Relaxed crystal structures

LiNiGaF6 (P42nm), relaxed in r2SCAN:
{"group": "P4_2nm", "cell": {"a": 4.599, "c": 8.958}, "sites": [["Li", "2a", 0, 0, 0], ["Ni", "2a", 0, 0, 0.3299], ["Ga", "2a", 0, 0, 0.6659], ["F", "4c", 0.3074, 0.3074, 0.0062], ["F", "4c", 0.3063, 0.3063, 0.3237], ["F", "4c", 0.2922, 0.2922, 0.6654]]}

Li2Ni3F12 (P312), relaxed in r2SCAN:
{"group": "P312", "cell": {"a": 4.705, "c": 8.65}, "sites": [["Ni", "1c", "1/3", "2/3", 0], ["Ni", "2g", 0, 0, 0.2496], ["Li", "1d", "1/3", "2/3", 0.5], ["Li", "1f", "2/3", "1/3", 0.5], ["F", "6l", 0.686, 0.9983, 0.1299], ["F", "6l", 0.3115, 0.0026, 0.368]]}

Li2Ni3F12 (P-1), relaxed in r2SCAN:
{"group": "P-1", "cell": {"a": 5.168, "b": 5.176, "c": 10.411, "alpha": 56.15, "beta": 56.05, "gamma": 57.01}, "sites": [["Ni", "1a", 0, 0, 0], ["Ni", "2i", 0.4972, 0.5157, 0.2393], ["Li", "2i", 0.1624, 0.1612, 0.588], ["F", "2i", 0.8734, 0.6095, 0.1253], ["F", "2i", 0.8755, 0.5781, 0.6386], ["F", "2i", 0.2746, 0.8694, 0.2894], ["F", "2i", 0.2685, 0.8697, 0.802], ["F", "2i", 0.5855, 0.2759, 0.4248], ["F", "2i", 0.6015, 0.2595, 0.9437]]}
